Relaxed structures from a DFT study of PhSH adsorbed on bare Cu2O(111)

They can include metastable forms and reference structures, such as a clean host or a free molecule. Learned potentials proposed many of the starting structures, and made any amorphous part.

A slab (C6Cu64H6O32S), relaxed in r2SCAN+rVV10 with the first 48 atoms held:
109
Lattice="11.9648 0 0 -5.9824 10.3618 0 0 0 30" pbc="T T F"
O 3.5 1.739 5
O 9.482 1.739 5
O 0.509 6.92 5
O 6.491 6.92 5
Cu -1.04 2.603 5.627
Cu 4.942 2.603 5.627
Cu -4.031 7.784 5.627
Cu 1.951 7.784 5.627
Cu 3.378 0.077 5.687
Cu 9.361 0.077 5.687
Cu 2.124 2.662 5.716
Cu 8.107 2.662 5.716
Cu 0.387 5.258 5.687
Cu 6.369 5.258 5.687
Cu -0.867 7.843 5.716
Cu 5.116 7.843 5.716
O 0.505 3.472 6.111
O 6.487 3.472 6.111
O -2.486 8.653 6.111
O 3.496 8.653 6.111
Cu -2.011 4.684 6.224
Cu 3.971 4.684 6.224
Cu -5.002 9.865 6.224
Cu 0.98 9.865 6.224
O -0.15 0.395 7.472
O 5.833 0.395 7.472
O -3.141 5.576 7.472
O 2.841 5.576 7.472
Cu 0.05 3.676 7.914
Cu 6.032 3.676 7.914
Cu -2.941 8.857 7.914
Cu 3.041 8.857 7.914
Cu 1.334 1.229 8.211
Cu 4.325 1.218 8.158
Cu 7.316 1.229 8.211
Cu 10.307 1.218 8.158
Cu -1.658 6.41 8.211
Cu 1.334 6.399 8.158
Cu 4.325 6.41 8.211
Cu 7.316 6.399 8.158
Cu 2.772 3.872 8.253
Cu 8.754 3.872 8.253
Cu -0.219 9.053 8.253
Cu 5.763 9.053 8.253
O 2.842 2.11 8.836
O 8.824 2.11 8.836
O -0.149 7.291 8.836
O 5.833 7.291 8.836
O -0.313 3.665 9.735
O 5.756 3.907 9.741
O 2.769 8.917 9.75
O -3.183 9.095 9.739
Cu -1.732 4.713 10.306
Cu 4.172 4.679 10.327
Cu 1.302 9.919 10.282
Cu 5.813 2.196 10.443
Cu 1.175 4.511 10.438
Cu 7.264 4.785 10.372
Cu 2.702 7.18 10.401
Cu -3.161 7.375 10.436
Cu -1.687 9.99 10.373
Cu -0.27 1.96 10.471
Cu 4.266 9.731 10.485
Cu -4.701 9.864 10.478
Cu 8.749 1.835 10.66
Cu 2.878 2.142 10.669
Cu -0.223 7.003 10.659
Cu 5.926 7.267 10.666
O 5.819 0.456 11.035
O -3.189 5.633 11.034
O 2.626 5.451 11.064
O 11.709 0.253 11.207
Cu 0.112 9.563 12.425
O 8.618 1.45 12.48
O 2.955 2.201 12.51
Cu 8.978 4.402 12.453
O -0.304 6.639 12.486
O 6.064 7.245 12.503
Cu 3.674 5.447 12.641
Cu -4.35 8.232 12.737
Cu 3.038 0.372 12.764
Cu 1.216 2.705 12.858
Cu 7.311 2.683 12.894
Cu 4.516 3.108 12.897
Cu -0.475 4.849 12.905
Cu 1.254 7.522 12.939
Cu 4.341 7.813 12.867
Cu -1.593 7.903 12.854
Cu 2.598 10.007 12.863
Cu 0.14 0.131 13.03
Cu 10.135 2.366 12.984
Cu 6.065 5.45 12.956
O -2.863 9.046 13.412
O 2.741 8.336 13.537
O -0.36 3.186 13.606
O 6.052 3.761 13.595
S -5.677 10.325 15.185
H -4.329 10.353 15.275
H -3.781 8.104 15.486
C 6.09 8.601 15.615
C 7.182 7.735 15.67
C 4.796 8.139 15.832
H 3.95 8.813 15.774
C 6.961 6.389 15.937
H 7.803 5.707 15.968
C 5.669 5.91 16.138
C 4.592 6.788 16.093
H 3.582 6.426 16.244
H 5.508 4.854 16.31

A slab (C6Cu64H6O32S), relaxed in r2SCAN+rVV10 with the first 48 atoms held:
109
Lattice="11.9648 0 0 -5.9824 10.3618 0 0 0 30" pbc="T T F"
O 3.5 1.739 5
O 9.482 1.739 5
O 0.509 6.92 5
O 6.491 6.92 5
Cu -1.04 2.603 5.627
Cu 4.942 2.603 5.627
Cu -4.031 7.784 5.627
Cu 1.951 7.784 5.627
Cu 3.378 0.077 5.687
Cu 9.361 0.077 5.687
Cu 2.124 2.662 5.716
Cu 8.107 2.662 5.716
Cu 0.387 5.258 5.687
Cu 6.369 5.258 5.687
Cu -0.867 7.843 5.716
Cu 5.116 7.843 5.716
O 0.505 3.472 6.111
O 6.487 3.472 6.111
O -2.486 8.653 6.111
O 3.496 8.653 6.111
Cu -2.011 4.684 6.224
Cu 3.971 4.684 6.224
Cu -5.002 9.865 6.224
Cu 0.98 9.865 6.224
O -0.15 0.395 7.472
O 5.833 0.395 7.472
O -3.141 5.576 7.472
O 2.841 5.576 7.472
Cu 0.05 3.676 7.914
Cu 6.032 3.676 7.914
Cu -2.941 8.857 7.914
Cu 3.041 8.857 7.914
Cu 1.334 1.229 8.211
Cu 4.325 1.218 8.158
Cu 7.316 1.229 8.211
Cu 10.307 1.218 8.158
Cu -1.658 6.41 8.211
Cu 1.334 6.399 8.158
Cu 4.325 6.41 8.211
Cu 7.316 6.399 8.158
Cu 2.772 3.872 8.253
Cu 8.754 3.872 8.253
Cu -0.219 9.053 8.253
Cu 5.763 9.053 8.253
O 2.842 2.11 8.836
O 8.824 2.11 8.836
O -0.149 7.291 8.836
O 5.833 7.291 8.836
O 5.803 3.921 9.739
O 2.669 8.861 9.734
O -3.214 9.096 9.74
O -0.22 3.741 9.751
Cu -1.686 4.745 10.285
Cu -4.802 9.86 10.324
Cu 1.25 9.9 10.316
Cu -0.289 2.004 10.397
Cu 5.819 2.202 10.434
Cu 7.297 4.819 10.375
Cu -3.159 7.387 10.445
Cu 4.162 9.698 10.437
Cu -1.708 9.971 10.377
Cu 1.277 4.561 10.481
Cu 4.284 4.694 10.469
Cu 2.724 7.156 10.463
Cu 8.769 1.824 10.659
Cu 2.945 2.106 10.668
Cu -0.228 7.031 10.659
Cu 5.868 7.34 10.669
O 5.78 0.464 11.041
O -3.147 5.649 11.038
O 11.599 0.274 11.057
O 2.745 5.447 11.187
Cu 9.101 4.408 12.439
O 8.708 1.469 12.489
O 3.088 2.108 12.508
O -0.363 6.676 12.482
O 5.94 7.418 12.511
Cu 0.009 9.637 12.494
Cu 0.696 0.319 12.623
Cu 4.644 3.085 12.742
Cu 7.411 2.732 12.832
Cu 6.032 5.586 12.758
Cu 10.257 2.369 12.947
Cu 1.366 2.676 12.874
Cu -0.388 4.869 12.862
Cu -1.669 7.912 12.893
Cu 4.2 7.927 12.854
Cu -4.466 8.33 12.897
Cu 2.525 10.048 12.924
Cu 3.081 0.315 12.966
Cu 3.161 5.365 13.006
Cu 1.157 7.584 12.989
O 6.15 3.891 13.368
O -0.231 3.204 13.549
O 2.627 8.386 13.633
O -2.931 8.986 13.597
S 3.294 5.288 15.163
H 2.046 5.654 15.522
H 5.306 3.341 15.566
C 3.165 3.566 15.626
C 4.354 2.845 15.717
H 1.008 3.501 15.704
C 1.932 2.945 15.803
H 5.219 0.91 16.021
C 4.298 1.479 15.967
C 3.072 0.842 16.134
C 1.896 1.58 16.07
H 0.936 1.093 16.195
H -2.948 10.134 16.295

A slab (C6Cu64H6O32S), relaxed in r2SCAN+rVV10 with the first 48 atoms held:
109
Lattice="11.9648 0 0 -5.9824 10.3618 0 0 0 30" pbc="T T F"
O 3.5 1.739 5
O 9.482 1.739 5
O 0.509 6.92 5
O 6.491 6.92 5
Cu -1.04 2.603 5.627
Cu 4.942 2.603 5.627
Cu -4.031 7.784 5.627
Cu 1.951 7.784 5.627
Cu 3.378 0.077 5.687
Cu 9.361 0.077 5.687
Cu 2.124 2.662 5.716
Cu 8.107 2.662 5.716
Cu 0.387 5.258 5.687
Cu 6.369 5.258 5.687
Cu -0.867 7.843 5.716
Cu 5.116 7.843 5.716
O 0.505 3.472 6.111
O 6.487 3.472 6.111
O -2.486 8.653 6.111
O 3.496 8.653 6.111
Cu -2.011 4.684 6.224
Cu 3.971 4.684 6.224
Cu -5.002 9.865 6.224
Cu 0.98 9.865 6.224
O -0.15 0.395 7.472
O 5.833 0.395 7.472
O -3.141 5.576 7.472
O 2.841 5.576 7.472
Cu 0.05 3.676 7.914
Cu 6.032 3.676 7.914
Cu -2.941 8.857 7.914
Cu 3.041 8.857 7.914
Cu 1.334 1.229 8.211
Cu 4.325 1.218 8.158
Cu 7.316 1.229 8.211
Cu 10.307 1.218 8.158
Cu -1.658 6.41 8.211
Cu 1.334 6.399 8.158
Cu 4.325 6.41 8.211
Cu 7.316 6.399 8.158
Cu 2.772 3.872 8.253
Cu 8.754 3.872 8.253
Cu -0.219 9.053 8.253
Cu 5.763 9.053 8.253
O 2.842 2.11 8.836
O 8.824 2.11 8.836
O -0.149 7.291 8.836
O 5.833 7.291 8.836
O -3.358 8.885 9.709
O 2.838 9.175 9.744
O -0.237 3.785 9.764
O 5.827 3.825 9.769
Cu 1.252 4.736 10.344
Cu 4.294 4.736 10.306
Cu -1.844 9.775 10.333
Cu 1.224 9.905 10.297
Cu 5.741 2.075 10.376
Cu -3.248 7.149 10.416
Cu 2.841 7.439 10.402
Cu -1.697 4.667 10.514
Cu -4.78 9.849 10.459
Cu 4.333 9.965 10.523
Cu -0.183 2.105 10.583
Cu 7.325 4.634 10.55
Cu 5.634 7.091 10.629
Cu 0.083 7.303 10.647
Cu 2.744 1.99 10.668
Cu 8.905 2.195 10.665
O 2.77 5.661 10.897
O 5.628 0.319 10.957
O -0.182 0.402 11.348
O -3.163 5.495 11.308
O 2.703 1.828 12.518
O 8.968 2.315 12.508
Cu 2.947 4.698 12.508
O 5.552 6.91 12.454
O 0.235 7.382 12.487
Cu 7.213 7.773 12.471
Cu 2.761 0.001 12.603
Cu 6.622 0.444 12.562
Cu -1.491 8.003 12.557
Cu 5.48 5.09 12.783
Cu 4.241 8.159 12.787
O -3.162 8.586 12.849
Cu 7.242 2.843 12.872
Cu -1.467 3.242 12.927
Cu 0.135 5.59 12.919
Cu 8.979 0.554 13.026
Cu 4.25 2.693 12.987
Cu 1.324 2.947 12.996
Cu 1.627 8.489 12.955
Cu -5.797 10.06 13.073
Cu -2.744 5.79 13.163
O 5.731 3.492 13.608
O 0.006 3.96 13.68
O 3.098 9.252 13.685
H 6.052 6.553 14.907
H 7.685 4.714 14.959
C 8.044 5.735 15.04
C 7.098 6.78 15.082
S 6.401 9.481 15.207
C -2.553 6.015 15.262
H 5.235 8.811 15.347
H -1.837 5.207 15.383
C -4.458 8.077 15.352
C -2.177 7.338 15.591
C -3.111 8.352 15.638
H -1.137 7.557 15.803
H -2.803 9.367 15.858

A slab (C6Cu64H6O32S), relaxed in r2SCAN+rVV10 with the first 48 atoms held:
109
Lattice="11.9648 0 0 -5.9824 10.3618 0 0 0 30" pbc="T T F"
O 3.5 1.739 5
O 9.482 1.739 5
O 0.509 6.92 5
O 6.491 6.92 5
Cu -1.04 2.603 5.627
Cu 4.942 2.603 5.627
Cu -4.031 7.784 5.627
Cu 1.951 7.784 5.627
Cu 3.378 0.077 5.687
Cu 9.361 0.077 5.687
Cu 2.124 2.662 5.716
Cu 8.107 2.662 5.716
Cu 0.387 5.258 5.687
Cu 6.369 5.258 5.687
Cu -0.867 7.843 5.716
Cu 5.116 7.843 5.716
O 0.505 3.472 6.111
O 6.487 3.472 6.111
O -2.486 8.653 6.111
O 3.496 8.653 6.111
Cu -2.011 4.684 6.224
Cu 3.971 4.684 6.224
Cu -5.002 9.865 6.224
Cu 0.98 9.865 6.224
O -0.15 0.395 7.472
O 5.833 0.395 7.472
O -3.141 5.576 7.472
O 2.841 5.576 7.472
Cu 0.05 3.676 7.914
Cu 6.032 3.676 7.914
Cu -2.941 8.857 7.914
Cu 3.041 8.857 7.914
Cu 1.334 1.229 8.211
Cu 4.325 1.218 8.158
Cu 7.316 1.229 8.211
Cu 10.307 1.218 8.158
Cu -1.658 6.41 8.211
Cu 1.334 6.399 8.158
Cu 4.325 6.41 8.211
Cu 7.316 6.399 8.158
Cu 2.772 3.872 8.253
Cu 8.754 3.872 8.253
Cu -0.219 9.053 8.253
Cu 5.763 9.053 8.253
O 2.842 2.11 8.836
O 8.824 2.11 8.836
O -0.149 7.291 8.836
O 5.833 7.291 8.836
O -0.182 3.92 9.739
O -3.311 8.86 9.734
O 2.768 9.098 9.74
O 5.761 3.741 9.751
Cu 4.295 4.743 10.287
Cu -4.732 9.899 10.313
Cu 1.18 9.862 10.325
Cu 5.692 2.003 10.398
Cu -0.165 2.202 10.435
Cu 1.313 4.819 10.374
Cu 2.824 7.388 10.445
Cu -1.819 9.696 10.439
Cu 4.274 9.972 10.377
Cu 7.258 4.559 10.484
Cu -1.701 4.692 10.468
Cu -3.258 7.154 10.463
Cu 2.778 1.82 10.658
Cu 8.922 2.107 10.667
Cu 5.756 7.031 10.66
Cu -0.104 7.338 10.669
O -0.202 0.463 11.041
O 2.835 5.65 11.036
O 5.617 0.274 11.061
O 8.726 5.446 11.19
Cu 3.103 4.411 12.441
O 2.71 1.464 12.486
O 9.062 2.111 12.507
O 5.624 6.679 12.483
O -0.022 7.412 12.511
Cu 6 9.637 12.492
Cu 6.679 0.312 12.626
Cu -1.344 3.084 12.744
Cu 1.417 2.728 12.839
Cu 0.068 5.579 12.76
Cu -1.763 7.926 12.848
Cu 4.257 2.367 12.937
Cu 7.337 2.674 12.868
Cu 5.587 4.871 12.854
Cu 4.32 7.917 12.899
Cu 1.532 8.33 12.901
Cu -3.454 10.042 12.923
Cu 9.063 0.32 12.97
Cu -2.776 5.381 12.999
Cu 7.149 7.582 12.984
O 0.159 3.885 13.385
O 5.736 3.201 13.532
O -3.34 8.378 13.626
O 3.062 8.992 13.606
S -2.562 5.303 15.15
H -0.775 3.141 15.544
C 9.089 3.608 15.624
H 8.223 5.817 15.556
C 10.189 2.756 15.702
H 6.941 3.792 15.724
C 7.796 3.134 15.817
H 10.826 0.733 15.998
C 9.977 1.406 15.955
C 8.688 0.915 16.142
C 7.604 1.784 16.09
H 6.596 1.413 16.226
H 2.55 10.22 16.312

A slab (C6Cu64H6O32S), relaxed in r2SCAN+rVV10 with the first 48 atoms held:
109
Lattice="11.9648 0 0 -5.9824 10.3618 0 0 0 30" pbc="T T F"
O 3.5 1.739 5
O 9.482 1.739 5
O 0.509 6.92 5
O 6.491 6.92 5
Cu -1.04 2.603 5.627
Cu 4.942 2.603 5.627
Cu -4.031 7.784 5.627
Cu 1.951 7.784 5.627
Cu 3.378 0.077 5.687
Cu 9.361 0.077 5.687
Cu 2.124 2.662 5.716
Cu 8.107 2.662 5.716
Cu 0.387 5.258 5.687
Cu 6.369 5.258 5.687
Cu -0.867 7.843 5.716
Cu 5.116 7.843 5.716
O 0.505 3.472 6.111
O 6.487 3.472 6.111
O -2.486 8.653 6.111
O 3.496 8.653 6.111
Cu -2.011 4.684 6.224
Cu 3.971 4.684 6.224
Cu -5.002 9.865 6.224
Cu 0.98 9.865 6.224
O -0.15 0.395 7.472
O 5.833 0.395 7.472
O -3.141 5.576 7.472
O 2.841 5.576 7.472
Cu 0.05 3.676 7.914
Cu 6.032 3.676 7.914
Cu -2.941 8.857 7.914
Cu 3.041 8.857 7.914
Cu 1.334 1.229 8.211
Cu 4.325 1.218 8.158
Cu 7.316 1.229 8.211
Cu 10.307 1.218 8.158
Cu -1.658 6.41 8.211
Cu 1.334 6.399 8.158
Cu 4.325 6.41 8.211
Cu 7.316 6.399 8.158
Cu 2.772 3.872 8.253
Cu 8.754 3.872 8.253
Cu -0.219 9.053 8.253
Cu 5.763 9.053 8.253
O 2.842 2.11 8.836
O 8.824 2.11 8.836
O -0.149 7.291 8.836
O 5.833 7.291 8.836
O -0.312 3.668 9.735
O 5.759 3.916 9.74
O -3.182 9.102 9.739
O 2.774 8.919 9.751
Cu -1.731 4.716 10.305
Cu 4.172 4.683 10.325
Cu 1.306 9.92 10.286
Cu 5.815 2.205 10.441
Cu 1.177 4.513 10.44
Cu 7.268 4.791 10.373
Cu 2.705 7.181 10.4
Cu -3.161 7.383 10.434
Cu -1.683 9.995 10.371
Cu -0.269 1.964 10.471
Cu 4.269 9.735 10.492
Cu -4.702 9.87 10.478
Cu 8.754 1.844 10.661
Cu 2.895 2.151 10.668
Cu -0.223 7.007 10.658
Cu 5.927 7.279 10.665
O 5.824 0.464 11.028
O -3.186 5.641 11.033
O 2.627 5.454 11.068
O 11.712 0.26 11.214
Cu 0.103 9.59 12.437
O 8.626 1.478 12.483
O 2.986 2.216 12.509
Cu 8.992 4.428 12.466
O -0.303 6.652 12.485
O 6.065 7.269 12.503
Cu 3.688 5.464 12.637
Cu -4.342 8.247 12.733
Cu 3.069 0.383 12.755
Cu 1.244 2.72 12.848
Cu 7.322 2.711 12.905
Cu 4.54 3.13 12.906
Cu -0.461 4.86 12.9
Cu 1.25 7.543 12.932
Cu 4.34 7.834 12.861
Cu -1.588 7.915 12.859
Cu 2.595 10.032 12.854
Cu 0.207 0.177 13.026
Cu 10.151 2.385 12.98
Cu 6.074 5.477 12.965
O -2.857 9.059 13.417
O 2.737 8.36 13.524
O -0.336 3.196 13.594
O 6.069 3.791 13.612
S 0.446 0.013 15.178
H -4.188 10.269 15.201
H -3.825 8.003 15.482
C 6.094 8.673 15.609
C 7.11 7.719 15.665
C 4.766 8.322 15.828
H 3.981 9.065 15.769
C 6.776 6.396 15.931
H 7.556 5.645 15.963
C 5.448 6.028 16.132
C 4.449 6.993 16.089
H 3.411 6.719 16.235
H 5.199 4.989 16.305

A slab (C6Cu64H6O32S), relaxed in r2SCAN+rVV10 with the first 48 atoms held:
109
Lattice="11.9648 0 0 -5.9824 10.3618 0 0 0 30" pbc="T T F"
O 3.5 1.739 5
O 9.482 1.739 5
O 0.509 6.92 5
O 6.491 6.92 5
Cu -1.04 2.603 5.627
Cu 4.942 2.603 5.627
Cu -4.031 7.784 5.627
Cu 1.951 7.784 5.627
Cu 3.378 0.077 5.687
Cu 9.361 0.077 5.687
Cu 2.124 2.662 5.716
Cu 8.107 2.662 5.716
Cu 0.387 5.258 5.687
Cu 6.369 5.258 5.687
Cu -0.867 7.843 5.716
Cu 5.116 7.843 5.716
O 0.505 3.472 6.111
O 6.487 3.472 6.111
O -2.486 8.653 6.111
O 3.496 8.653 6.111
Cu -2.011 4.684 6.224
Cu 3.971 4.684 6.224
Cu -5.002 9.865 6.224
Cu 0.98 9.865 6.224
O -0.15 0.395 7.472
O 5.833 0.395 7.472
O -3.141 5.576 7.472
O 2.841 5.576 7.472
Cu 0.05 3.676 7.914
Cu 6.032 3.676 7.914
Cu -2.941 8.857 7.914
Cu 3.041 8.857 7.914
Cu 1.334 1.229 8.211
Cu 4.325 1.218 8.158
Cu 7.316 1.229 8.211
Cu 10.307 1.218 8.158
Cu -1.658 6.41 8.211
Cu 1.334 6.399 8.158
Cu 4.325 6.41 8.211
Cu 7.316 6.399 8.158
Cu 2.772 3.872 8.253
Cu 8.754 3.872 8.253
Cu -0.219 9.053 8.253
Cu 5.763 9.053 8.253
O 2.842 2.11 8.836
O 8.824 2.11 8.836
O -0.149 7.291 8.836
O 5.833 7.291 8.836
O -0.199 3.683 9.749
O 5.709 3.927 9.733
O -3.27 9.106 9.736
O 2.816 8.825 9.768
Cu -1.675 4.7 10.255
Cu 7.232 4.812 10.321
Cu 1.335 9.815 10.282
Cu -1.721 9.948 10.328
Cu -0.248 1.938 10.447
Cu 5.797 2.182 10.378
Cu -3.214 7.383 10.406
Cu 1.274 4.556 10.515
Cu 4.218 4.716 10.541
Cu -4.777 9.868 10.524
Cu 8.692 1.759 10.638
Cu 2.972 2.054 10.635
Cu 2.775 7.129 10.56
Cu 4.273 9.686 10.565
Cu -0.268 7.053 10.659
Cu 5.818 7.294 10.671
O 5.834 0.408 10.901
O -3.17 5.621 10.925
O 11.671 0.272 11.328
O 2.695 5.437 11.362
Cu 8.892 4.381 12.347
Cu -0.094 9.63 12.411
O 8.541 1.364 12.457
O 3.064 2.051 12.45
Cu 1.317 2.759 12.491
O -0.455 6.723 12.478
O 5.879 7.306 12.514
Cu 3.092 0.219 12.745
Cu 4.634 3.014 12.66
Cu -0.532 4.895 12.684
Cu 10.078 2.325 12.775
Cu 6.009 5.489 12.792
Cu 7.306 2.653 12.869
Cu 4.158 7.846 12.885
Cu -1.762 7.925 12.937
Cu -4.55 8.261 12.873
Cu 2.443 9.952 12.943
Cu 1.084 7.589 12.991
Cu 0.391 0.413 13.1
O -0.349 3.162 13.15
Cu 2.845 4.939 13.194
O 6.07 3.81 13.448
O -3.052 8.985 13.599
O 2.588 8.299 13.664
H 3.601 1.947 15.095
H 4.4 4.283 15.134
S 0.865 0.821 15.239
C 2.885 2.751 15.221
C 3.332 4.089 15.152
H 2.033 0.14 15.29
C 2.404 5.146 15.279
C 1.538 2.479 15.384
H 2.743 6.175 15.351
C 1.053 4.836 15.547
C 0.626 3.525 15.611
H 0.344 5.64 15.706
H -0.417 3.301 15.787

A slab (C6Cu64H6O32S), relaxed in r2SCAN+rVV10 with the first 48 atoms held:
109
Lattice="11.9648 0 0 -5.9824 10.3618 0 0 0 30" pbc="T T F"
O 3.5 1.739 5
O 9.482 1.739 5
O 0.509 6.92 5
O 6.491 6.92 5
Cu -1.04 2.603 5.627
Cu 4.942 2.603 5.627
Cu -4.031 7.784 5.627
Cu 1.951 7.784 5.627
Cu 3.378 0.077 5.687
Cu 9.361 0.077 5.687
Cu 2.124 2.662 5.716
Cu 8.107 2.662 5.716
Cu 0.387 5.258 5.687
Cu 6.369 5.258 5.687
Cu -0.867 7.843 5.716
Cu 5.116 7.843 5.716
O 0.505 3.472 6.111
O 6.487 3.472 6.111
O -2.486 8.653 6.111
O 3.496 8.653 6.111
Cu -2.011 4.684 6.224
Cu 3.971 4.684 6.224
Cu -5.002 9.865 6.224
Cu 0.98 9.865 6.224
O -0.15 0.395 7.472
O 5.833 0.395 7.472
O -3.141 5.576 7.472
O 2.841 5.576 7.472
Cu 0.05 3.676 7.914
Cu 6.032 3.676 7.914
Cu -2.941 8.857 7.914
Cu 3.041 8.857 7.914
Cu 1.334 1.229 8.211
Cu 4.325 1.218 8.158
Cu 7.316 1.229 8.211
Cu 10.307 1.218 8.158
Cu -1.658 6.41 8.211
Cu 1.334 6.399 8.158
Cu 4.325 6.41 8.211
Cu 7.316 6.399 8.158
Cu 2.772 3.872 8.253
Cu 8.754 3.872 8.253
Cu -0.219 9.053 8.253
Cu 5.763 9.053 8.253
O 2.842 2.11 8.836
O 8.824 2.11 8.836
O -0.149 7.291 8.836
O 5.833 7.291 8.836
O -0.319 3.678 9.734
O 5.76 3.912 9.741
O -3.172 9.099 9.739
O 2.77 8.922 9.751
Cu -1.739 4.718 10.313
Cu 4.173 4.679 10.323
Cu 1.303 9.923 10.286
Cu 5.815 2.203 10.445
Cu 1.173 4.516 10.437
Cu 7.266 4.789 10.376
Cu 2.702 7.184 10.397
Cu -3.154 7.381 10.434
Cu -1.678 9.998 10.375
Cu -0.266 1.973 10.464
Cu 4.268 9.74 10.481
Cu -4.69 9.873 10.469
Cu 8.747 1.846 10.659
Cu 2.879 2.156 10.669
Cu -0.205 7 10.658
Cu 5.937 7.283 10.667
O 5.826 0.465 11.04
O -3.192 5.642 11.041
O 2.628 5.455 11.058
O 11.717 0.264 11.189
Cu 0.128 9.586 12.442
O 8.614 1.486 12.481
O 2.952 2.231 12.511
Cu 8.986 4.447 12.488
O -0.267 6.644 12.487
O 6.081 7.281 12.507
Cu 3.689 5.489 12.625
Cu -4.328 8.259 12.741
Cu 3.046 0.4 12.757
Cu -1.563 7.908 12.83
Cu 1.213 2.741 12.854
Cu 7.308 2.723 12.893
Cu 4.512 3.142 12.896
Cu -0.466 4.861 12.924
Cu 1.281 7.544 12.945
Cu 4.358 7.848 12.873
Cu 2.606 10.042 12.862
Cu 0.178 0.173 13.006
Cu 10.134 2.395 12.988
Cu 6.074 5.488 12.965
O -2.823 9.066 13.369
O 2.76 8.375 13.546
O -0.362 3.199 13.632
O 6.047 3.797 13.597
S 0.342 0.084 15.16
H 11.078 0.488 15.544
H -3.677 8.449 15.555
C 6.153 8.727 15.622
C 7.325 7.977 15.707
H 3.996 8.717 15.709
C 4.906 8.138 15.805
H 8.141 6.02 16.007
C 7.235 6.612 15.958
C 5.994 6.007 16.133
C 4.836 6.775 16.074
H 3.865 6.313 16.206
H 5.932 4.939 16.299

A slab (C6Cu64H6O32S), relaxed in r2SCAN+rVV10 with the first 48 atoms held:
109
Lattice="11.9648 0 0 -5.9824 10.3618 0 0 0 30" pbc="T T F"
O 3.5 1.739 5
O 9.482 1.739 5
O 0.509 6.92 5
O 6.491 6.92 5
Cu -1.04 2.603 5.627
Cu 4.942 2.603 5.627
Cu -4.031 7.784 5.627
Cu 1.951 7.784 5.627
Cu 3.378 0.077 5.687
Cu 9.361 0.077 5.687
Cu 2.124 2.662 5.716
Cu 8.107 2.662 5.716
Cu 0.387 5.258 5.687
Cu 6.369 5.258 5.687
Cu -0.867 7.843 5.716
Cu 5.116 7.843 5.716
O 0.505 3.472 6.111
O 6.487 3.472 6.111
O -2.486 8.653 6.111
O 3.496 8.653 6.111
Cu -2.011 4.684 6.224
Cu 3.971 4.684 6.224
Cu -5.002 9.865 6.224
Cu 0.98 9.865 6.224
O -0.15 0.395 7.472
O 5.833 0.395 7.472
O -3.141 5.576 7.472
O 2.841 5.576 7.472
Cu 0.05 3.676 7.914
Cu 6.032 3.676 7.914
Cu -2.941 8.857 7.914
Cu 3.041 8.857 7.914
Cu 1.334 1.229 8.211
Cu 4.325 1.218 8.158
Cu 7.316 1.229 8.211
Cu 10.307 1.218 8.158
Cu -1.658 6.41 8.211
Cu 1.334 6.399 8.158
Cu 4.325 6.41 8.211
Cu 7.316 6.399 8.158
Cu 2.772 3.872 8.253
Cu 8.754 3.872 8.253
Cu -0.219 9.053 8.253
Cu 5.763 9.053 8.253
O 2.842 2.11 8.836
O 8.824 2.11 8.836
O -0.149 7.291 8.836
O 5.833 7.291 8.836
O -0.342 3.823 9.735
O 2.649 9.012 9.729
O 5.885 3.869 9.751
O -3.032 9.075 9.768
Cu 4.289 4.673 10.261
Cu 2.648 7.25 10.314
Cu -4.618 9.889 10.283
Cu -0.29 2.072 10.351
Cu 1.181 4.645 10.392
Cu 7.373 4.803 10.426
Cu 4.199 9.824 10.379
Cu 5.867 2.155 10.515
Cu -1.751 4.762 10.509
Cu 8.854 1.95 10.639
Cu -3.041 7.387 10.57
Cu 6.053 7.553 10.642
Cu 1.24 9.921 10.566
Cu -1.575 9.955 10.55
Cu 2.916 2.279 10.665
Cu -0.195 7.222 10.669
O 11.748 0.303 10.91
O 2.732 5.486 10.912
O -3.169 5.677 11.303
O 5.822 0.496 11.385
Cu 3.811 6.077 12.343
Cu 0.78 0.788 12.445
O 8.854 1.865 12.46
O 3.069 2.59 12.489
Cu 7.419 3.068 12.489
O -0.175 7.116 12.509
O 6.314 7.871 12.464
Cu 8.856 0.03 12.685
Cu 4.634 3.541 12.667
Cu 6.204 6.058 12.749
Cu -1.513 2.752 12.776
Cu 1.485 7.879 12.768
Cu -0.268 5.317 12.881
Cu -1.511 8.341 12.853
Cu 4.575 8.283 12.863
Cu -4.16 8.84 12.945
Cu 3.163 0.823 12.997
Cu 1.373 3.095 12.963
O 6.209 4.308 13.108
Cu 9.006 5.035 13.081
Cu 5.895 1.075 13.209
O 2.937 8.725 13.418
O -0.193 3.664 13.629
O -2.636 9.521 13.645
C 6.469 0.584 15.218
S 8.865 4.494 15.234
C 7.874 0.543 15.324
C 5.816 1.836 15.286
H 2.396 9.946 15.337
H -0.091 10.027 15.266
C 8.611 1.713 15.391
H 9.694 1.667 15.41
H 4.738 1.882 15.398
C 6.571 3.017 15.417
C 7.957 2.953 15.379
H -1.858 3.971 15.361
H 6.068 3.971 15.476
